Relaxed structures from a DFT study of these cases:
- a regular Si-Si bond with added 2 F near the interface of nitrided SiO2 on Si(001)
- a regular Si-Si bond near the interface of nitrided SiO2 on Si(001)

They can include metastable forms and reference structures, such as a clean host or a free molecule. Learned potentials proposed many of the starting structures, and made any amorphous part.

A periodic cell (F2H5N9O79Si169), relaxed in HSE06:
264
Lattice="12.1738 0 0 0 12.1738 0 0.1774 0.0424 29.7856" pbc="T T T"
O 0.736 5.752 0.161
O 4.876 9.836 0.191
O 7.215 2.589 0.334
Si 10.701 11.733 0.348
Si 1.611 0.296 0.381
Si 8.762 3.048 0.572
Si 4.021 5.379 0.575
Si 10.769 7.881 0.62
Si 6.368 10.366 0.63
Si 5.78 1.914 0.68
O 1.287 3.4 0.664
Si 3.427 9.275 0.735
Si 8.497 6.991 0.751
Si 0.072 6.337 1.579
Si 9.793 1.263 1.75
Si 1.41 2.204 1.771
Si 10.942 9.882 1.82
Si 4.855 3.664 1.917
Si 8.613 4.96 1.905
Si 3.754 7.289 1.893
Si 7.35 8.641 1.916
Si 6.1 0.037 2.017
Si 2.419 10.934 1.969
Si 11.64 1.843 3.116
Si 10.561 5.439 3.103
Si 1.837 6.758 3.138
Si 8.026 0.617 3.225
Si 6.737 4.324 3.209
Si 3.081 2.971 3.264
Si 5.558 7.917 3.253
Si 9.165 9.288 3.252
Si 0.596 10.304 3.252
Si 4.235 11.643 3.307
Si 9.855 7.329 4.446
Si 0.035 0.026 4.535
Si 7.379 2.475 4.538
Si 11.057 3.65 4.533
Si 2.431 4.886 4.494
Si 6.149 6.106 4.608
Si 1.249 8.509 4.594
Si 4.895 9.761 4.572
Si 3.7 1.247 4.696
Si 8.575 11.029 4.665
Si 5.575 1.861 5.95
Si 9.206 3.081 5.892
Si 0.664 4.279 5.918
Si 4.271 5.49 5.886
Si 8.029 6.723 5.869
Si 11.596 7.921 5.92
Si 3.085 9.136 5.93
Si 6.719 10.383 5.94
Si 1.834 0.625 5.954
Si 10.426 11.615 5.96
Si 7.375 8.536 7.247
Si 6.14 0.027 7.307
Si 9.804 1.271 7.284
Si 1.262 2.471 7.295
Si 4.916 3.689 7.274
Si 8.6 4.908 7.261
Si 12.214 6.103 7.273
Si 3.691 7.304 7.277
Si 11.015 9.757 7.282
Si 2.473 10.964 7.28
Si 7.984 0.632 8.632
Si 3.097 3.069 8.644
Si 6.751 4.31 8.615
Si 10.405 5.513 8.644
Si 1.863 6.707 8.637
Si 5.541 7.919 8.608
Si 9.178 9.153 8.629
Si 0.667 10.35 8.642
Si 4.297 11.585 8.635
Si 11.616 1.876 8.652
Si 0.062 0.022 9.968
Si 3.688 1.233 9.99
Si 7.369 2.469 9.959
Si 11.024 3.704 10.005
Si 2.492 4.9 10.01
Si 6.143 6.121 10.002
Si 9.78 7.335 10.004
Si 1.262 8.527 10.004
Si 4.912 9.744 9.972
Si 8.578 10.975 9.987
Si 5.535 1.855 11.296
Si 9.186 3.1 11.324
Si 6.734 10.363 11.324
Si 10.424 11.579 11.317
Si 1.868 0.611 11.356
Si 0.677 4.278 11.377
Si 4.309 5.552 11.373
Si 7.962 6.713 11.376
Si 11.604 7.945 11.362
Si 3.091 9.127 11.353
Si 9.839 1.26 12.614
Si 4.96 3.692 12.639
Si 6.107 0.025 12.652
Si 1.292 2.432 12.727
Si 8.576 4.879 12.74
Si 12.228 6.12 12.706
Si 7.325 8.549 12.707
Si 11.002 9.782 12.721
Si 2.449 10.934 12.706
Si 3.702 7.368 12.795
Si 7.991 0.677 13.89
Si 3.187 3.051 14
Si 9.156 9.169 14.032
Si 4.275 11.56 14.023
Si 11.627 1.776 14.06
Si 6.713 4.29 14.075
Si 10.44 5.466 14.067
Si 1.833 6.723 14.117
Si 0.651 10.306 14.128
Si 5.543 8.007 14.161
Si 7.333 2.396 15.334
Si 2.539 4.838 15.346
Si 9.776 7.322 15.343
Si 8.479 11.059 15.274
Si 3.752 1.222 15.364
Si 11.091 3.616 15.418
Si 6.148 6.116 15.465
Si 4.944 9.89 15.542
Si 12.241 12.132 15.482
Si 1.192 8.501 15.572
F 8.618 4.879 16.431
Si 5.737 1.268 16.622
Si 9.089 3.311 16.581
Si 10.213 11.771 16.649
Si 1.864 0.89 16.718
Si 0.896 3.859 16.676
Si 4.175 5.837 16.699
Si 7.918 7.025 16.709
Si 6.601 11.211 16.699
Si 3.18 8.894 16.799
F 9.859 1.193 16.916
Si 11.385 8.065 16.852
H 10.854 9.459 16.854
O 3.69 7.361 17.02
O 7.251 8.549 17.014
O 1.362 2.375 17.225
O 0.724 4.852 17.949
H 5.559 1.835 17.985
O 2.308 12.138 17.997
O 9.028 3.31 18.21
O 4.236 5.169 18.191
N 9.965 11.17 18.255
N 3.011 9.486 18.444
O 0.422 10.425 18.42
N 7.176 10.821 18.362
Si 7.035 9.113 18.529
Si 1.958 10.787 18.827
Si 8.398 6.693 18.998
O 5.56 8.746 19.032
Si 8.494 11.643 19.093
Si 11.183 7.44 19.236
O 8.266 1.08 19.264
Si 11.212 10.508 19.256
O 8.102 8.273 19.435
Si 8.396 2.674 19.545
Si 0.842 5.201 19.518
O 7.173 5.779 19.511
Si 4.066 8.73 19.609
Si 3.816 5.581 19.708
N 9.942 6.193 19.658
O 0.429 6.768 19.684
O 6.91 3.233 19.934
O 3.717 7.181 19.932
O 2.347 4.969 20.051
N 10.976 8.967 20.088
O 11.88 4.334 20.277
O 1.984 11.046 20.419
O 11.33 11.675 20.393
Si 6.555 4.705 20.535
O 4.956 4.909 20.645
O 8.758 11.15 20.618
Si 10.364 4.783 20.696
N 9.403 3.279 20.828
O 4.03 9.598 20.982
Si 10.085 11.656 21.432
Si 2.918 10.572 21.649
Si 10.735 8.984 21.82
O 7.327 4.999 21.932
O 9.845 0.879 22.107
O 10.5 5.322 22.239
Si 9.329 2.381 22.335
O 9.43 8.165 22.287
O 3.49 11.928 22.31
O 10.478 10.473 22.43
O 12.04 8.461 22.622
O 2.15 9.719 22.769
O 5.846 0.511 23.09
O 7.868 2.217 23.056
O 10.402 2.993 23.357
Si 7.036 5.642 23.383
Si 10.992 4.48 23.538
O 5.44 5.521 23.467
O 7.414 7.207 23.547
Si 4.313 0.31 23.569
O 0.424 4.444 23.628
Si 0.944 9.115 23.636
Si 8.721 8.153 23.752
Si 6.987 1.221 23.999
O 2.895 5.255 24.02
O 3.848 1.757 24.166
O 8.371 9.638 24.327
O 7.783 4.777 24.532
O 7.903 0.058 24.592
Si 4.374 5.429 24.643
O 1.427 7.93 24.619
O 0.363 10.286 24.573
Si 1.575 4.651 24.73
H 9.623 7.516 24.704
O 4.169 11.388 24.752
O 10.357 5.034 24.911
O 10.273 11.427 25.097
O 6.178 1.954 25.238
Si 8.718 10.982 25.175
Si 4.622 2.454 25.44
O 4.659 4.075 25.483
O 4.54 6.781 25.512
O 1.888 3.308 25.562
Si 8.961 4.638 25.64
Si 11.65 10.911 25.752
O 1.102 5.663 25.872
O 5.356 9.388 25.916
Si 0.891 7.233 25.976
O 11.495 7.43 26.247
Si 4.356 10.652 26.16
O 9.045 3.148 26.266
Si 5.261 7.86 26.481
O 0.327 12.051 26.506
O 2.978 10.002 26.726
O 8.359 10.765 26.733
O 8.693 5.649 26.848
O 6.733 7.368 26.841
N 3.774 2.053 26.908
O 11.257 9.867 26.912
Si 2.289 2.936 27.086
O 1.682 7.791 27.253
O 9.213 8.185 27.27
Si 10.808 8.394 27.34
O 4.835 11.752 27.264
O 10.797 1.512 27.493
Si 8.145 7.001 27.506
Si 9.39 2.277 27.596
O 1.154 2.015 27.727
Si 2.862 8.74 27.745
Si 12.234 0.851 27.773
H 7.268 1.349 27.791
O 4.28 7.944 27.768
N 8.233 1.055 27.862
Si 4.204 0.856 28.06
O 2.331 4.235 28.076
Si 8.444 11.558 28.141
O 9.525 3.317 28.849
O 11.332 8.091 28.822
O 9.866 11.346 28.912
O 2.945 0.437 28.99
O 5.342 1.486 29.023
O 7.957 6.774 29.079
O 7.307 10.867 29.058
H 5.101 5.627 29.199
O 2.572 9.19 29.253
N 0.209 0.123 29.358
Si 2.082 4.69 29.629
